Relaxed structures: Cu2SnCl6

One point defect at a time was put into a sheet of Cu2SnCl6: Cu vacancy; Sn vacancy. The perfect cell has 36 atoms. Its lattice was held, and the atoms relaxed.

A sheet of Cu2SnCl6, relaxed in r2SCAN:
36
Lattice="12.8206 0 0 -6.4103 11.103 0 0 0 15.9522" pbc="T T F"
Cl 2.034 0.024 6.541
Cl 8.444 0.024 6.541
Cl 5.372 1.75 6.541
Cl 11.783 1.75 6.541
Cl 2.209 3.778 6.541
Cl 8.619 3.778 6.541
Cl -1.171 5.576 6.541
Cl 5.239 5.576 6.541
Cl 2.167 7.301 6.541
Cl 8.577 7.301 6.541
Cl -0.996 9.329 6.541
Cl 5.414 9.329 6.541
Cu 0 3.701 6.792
Cu 6.41 3.701 6.792
Cu -3.205 9.252 6.792
Cu 3.205 9.252 6.792
Sn 0 0 7.976
Sn 6.41 0 7.976
Sn -3.205 5.551 7.976
Sn 3.205 5.551 7.976
Cu 3.205 1.851 9.16
Cu 9.615 1.851 9.16
Cu 0 7.402 9.16
Cu 6.41 7.402 9.16
Cl 0.996 1.774 9.411
Cl 7.406 1.774 9.411
Cl -2.167 3.802 9.411
Cl 4.243 3.802 9.411
Cl 1.171 5.527 9.411
Cl 7.581 5.527 9.411
Cl -2.209 7.325 9.411
Cl 4.201 7.325 9.411
Cl -5.372 9.353 9.411
Cl 1.038 9.353 9.411
Cl -2.034 11.079 9.411
Cl 4.376 11.079 9.411

A sheet of Cu2SnCl6, relaxed in PBEsol:
36
Lattice="12.7094 0 0 -6.3547 11.0067 0 0 0 15.9522" pbc="T T F"
Cl 2.04 0.029 6.542
Cl 8.395 0.029 6.542
Cl 5.309 1.752 6.542
Cl 11.664 1.752 6.542
Cl 2.183 3.722 6.542
Cl 8.537 3.722 6.542
Cl -1.137 5.533 6.542
Cl 5.218 5.533 6.542
Cl 2.132 7.256 6.542
Cl 8.486 7.256 6.542
Cl -0.995 9.225 6.542
Cl 5.36 9.225 6.542
Cu 0 3.669 6.774
Cu 6.355 3.669 6.774
Cu -3.177 9.172 6.774
Cu 3.177 9.172 6.774
Sn 0 0 7.976
Sn 6.355 0 7.976
Sn -3.177 5.503 7.976
Sn 3.177 5.503 7.976
Cu 3.177 1.834 9.179
Cu 9.532 1.834 9.179
Cu 0 7.338 9.179
Cu 6.355 7.338 9.179
Cl 0.995 1.782 9.41
Cl 7.35 1.782 9.41
Cl -2.132 3.751 9.41
Cl 4.223 3.751 9.41
Cl 1.137 5.474 9.41
Cl 7.492 5.474 9.41
Cl -2.183 7.285 9.41
Cl 4.172 7.285 9.41
Cl -5.309 9.254 9.41
Cl 1.046 9.254 9.41
Cl -2.04 10.977 9.41
Cl 4.314 10.977 9.41

A neutral Cu vacancy in a sheet of Cu2SnCl6, 36-atom cell, spin-polarized, relaxed in r2SCAN:
35
Lattice="12.8206 0 0 -6.4103 11.103 0 0 0 15.9522" pbc="T T F"
Cl 5.575 1.843 6.28
Cl -1.179 9.458 6.28
Cl 2.014 10.904 6.28
Cl 1.858 0.083 6.594
Cl 8.758 3.901 6.594
Cl 2.205 7.119 6.594
Cl 5.283 5.604 6.7
Cl 8.532 7.324 6.7
Cl 5.417 9.278 6.7
Cu 6.545 3.787 6.786
Cu 3.213 9.093 6.786
Cu -3.347 9.326 6.786
Cl 11.526 1.683 6.881
Cl 2.395 3.588 6.881
Cl -1.1 5.831 6.881
Sn 6.41 0 7.724
Sn 3.271 5.484 8.178
Sn -3.18 5.642 8.178
Sn 6.32 11.08 8.178
Cu 9.854 1.863 8.5
Cu 3.075 2.051 8.5
Cu -0.108 7.189 8.5
Cl 4.385 0.272 9.133
Cl 7.659 1.618 9.133
Cl 0.777 9.212 9.133
Cu 6.41 7.402 9.258
Cl 7.561 5.521 9.514
Cl 4.206 7.346 9.514
Cl -5.356 9.339 9.514
Cl 1.025 1.653 9.576
Cl 4.303 3.793 9.611
Cl 10.535 3.838 9.576
Cl 1.261 5.612 9.576
Cl -2.232 7.382 9.611
Cl 4.339 11.031 9.611

A neutral Cu vacancy in a sheet of Cu2SnCl6, 36-atom cell, spin-polarized, relaxed in PBEsol:
35
Lattice="12.7094 0 0 -6.3547 11.0067 0 0 0 15.9522" pbc="T T F"
Cl 5.537 1.854 6.199
Cl -1.196 9.371 6.199
Cl 2.014 10.788 6.199
Cl 1.811 0.081 6.575
Cl 8.697 3.894 6.575
Cl 2.202 7.031 6.575
Cl 5.293 5.558 6.741
Cl 8.427 7.308 6.741
Cl 5.344 9.147 6.741
Cu 6.516 3.742 6.752
Cu 3.16 8.996 6.752
Cu -3.321 9.275 6.752
Cl 11.364 1.653 6.909
Cl 2.419 3.511 6.909
Cl -1.073 5.842 6.909
Sn 6.355 0 7.645
Sn 3.26 5.43 8.195
Sn -3.155 5.611 8.195
Sn 6.25 10.972 8.195
Cu 9.781 1.847 8.568
Cu 3.043 2.043 8.568
Cu -0.114 7.116 8.568
Cl 4.324 0.258 9.059
Cl 7.594 1.629 9.059
Cl 0.792 9.119 9.059
Cu 6.355 7.338 9.274
Cl 7.478 5.472 9.539
Cl 4.177 7.298 9.539
Cl -5.301 9.243 9.539
Cl 1.025 1.643 9.587
Cl 10.443 3.794 9.587
Cl 1.242 5.569 9.587
Cl 4.264 3.738 9.652
Cl -2.192 7.327 9.652
Cl 4.283 10.948 9.652

A neutral Sn vacancy in a sheet of Cu2SnCl6, 36-atom cell, spin-polarized, relaxed in r2SCAN:
35
Lattice="12.8206 0 0 -6.4103 11.103 0 0 0 15.9522" pbc="T T F"
Cl 5.52 1.698 6.421
Cl 8.59 3.931 6.421
Cl 1.993 4.055 6.42
Cl 5.121 5.473 6.421
Cl -3.895 7.349 6.42
Cl 1.902 10.802 6.42
Cl 2.325 0.367 6.731
Cl 11.34 1.83 6.731
Cl 5.566 8.906 6.731
Cu 6.41 3.701 6.769
Cl -1.066 5.323 6.779
Cl 2.333 7.518 6.779
Cl -1.268 9.365 6.779
Cu 0.024 3.312 7.462
Cu -3.555 9.426 7.462
Cu 3.53 9.468 7.462
Sn 6.41 0 7.976
Sn -3.205 5.551 7.976
Sn 3.205 5.551 7.976
Cu 2.88 1.635 8.491
Cu 9.965 1.677 8.491
Cu 6.386 7.791 8.491
Cl 7.678 1.738 9.173
Cl 0.845 2.197 9.221
Cl 4.077 3.585 9.173
Cl 7.476 5.78 9.173
Cu 0 7.402 9.183
Cl -4.929 9.273 9.221
Cl 4.085 10.736 9.221
Cl 4.509 0.301 9.532
Cl 10.305 3.754 9.532
Cl 1.289 5.63 9.532
Cl 4.417 7.048 9.532
Cl -2.18 7.172 9.532
Cl 0.89 9.405 9.532

A neutral Sn vacancy in a sheet of Cu2SnCl6, 36-atom cell, spin-polarized, relaxed in PBEsol:
35
Lattice="12.7094 0 0 -6.3547 11.0067 0 0 0 15.9522" pbc="T T F"
Cl 5.452 1.698 6.416
Cl 8.513 3.873 6.416
Cl 1.971 4.019 6.403
Cl 5.099 5.436 6.416
Cl -3.86 7.29 6.403
Cl 1.888 10.704 6.403
Cu 6.355 3.669 6.736
Cl 2.324 0.357 6.766
Cl 11.238 1.834 6.766
Cl -1.033 5.274 6.787
Cl 2.304 7.475 6.787
Cl 5.502 8.815 6.766
Cl -1.271 9.264 6.787
Cu 0.039 3.307 7.446
Cu -3.51 9.319 7.446
Cu 3.471 9.387 7.446
Sn 6.355 0 7.976
Sn -3.177 5.503 7.976
Sn 3.177 5.503 7.976
Cu 2.884 1.62 8.506
Cu 9.865 1.688 8.506
Cu 6.315 7.7 8.506
Cl 7.625 1.743 9.165
Cl 0.853 2.191 9.186
Cl 4.051 3.532 9.165
Cl 7.388 5.733 9.165
Cu 0 7.338 9.217
Cl -4.883 9.173 9.186
Cl 4.031 10.649 9.186
Cl 4.466 0.302 9.55
Cl 10.214 3.717 9.55
Cl 1.256 5.57 9.536
Cl 4.383 6.987 9.55
Cl -2.158 7.134 9.536
Cl 0.903 9.309 9.536
